Relaxed crystal structures

LiPt2Sn (Fm-3m), relaxed in PBE:
{"group": "Fm-3m", "cell": {"a": 6.356}, "sites": [["Li", "4a", 0, 0, 0], ["Sn", "4b", 0.5, 0.5, 0.5], ["Pt", "8c", 0.25, 0.25, 0.25]]}

IrPtBe2 (Fm-3m), relaxed in PBE:
{"group": "Fm-3m", "cell": {"a": 5.632}, "sites": [["Ir", "4a", 0, 0, 0], ["Pt", "4b", 0.5, 0.5, 0.5], ["Be", "8c", 0.25, 0.25, 0.25]]}

Ir2BeSi (Fm-3m), relaxed in PBE:
{"group": "Fm-3m", "cell": {"a": 5.778}, "sites": [["Be", "4a", 0, 0, 0], ["Si", "4b", 0.5, 0.5, 0.5], ["Ir", "8c", 0.25, 0.25, 0.25]]}

IrAuBe2 (Fm-3m), relaxed in PBE:
{"group": "Fm-3m", "cell": {"a": 5.732}, "sites": [["Ir", "4a", 0, 0, 0], ["Au", "4b", 0.5, 0.5, 0.5], ["Be", "8c", 0.25, 0.25, 0.25]]}

PdPtBe2 (Fm-3m), relaxed in PBE:
{"group": "Fm-3m", "cell": {"a": 5.674}, "sites": [["Pd", "4a", 0, 0, 0], ["Pt", "4b", 0.5, 0.5, 0.5], ["Be", "8c", 0.25, 0.25, 0.25]]}

Pt2BeZn (Fm-3m), relaxed in PBE:
{"group": "Fm-3m", "cell": {"a": 5.957}, "sites": [["Be", "4a", 0, 0, 0], ["Zn", "4b", 0.5, 0.5, 0.5], ["Pt", "8c", 0.25, 0.25, 0.25]]}

NiPtBe2 (Fm-3m), relaxed in PBE:
{"group": "Fm-3m", "cell": {"a": 5.477}, "sites": [["Ni", "4a", 0, 0, 0], ["Pt", "4b", 0.5, 0.5, 0.5], ["Be", "8c", 0.25, 0.25, 0.25]]}
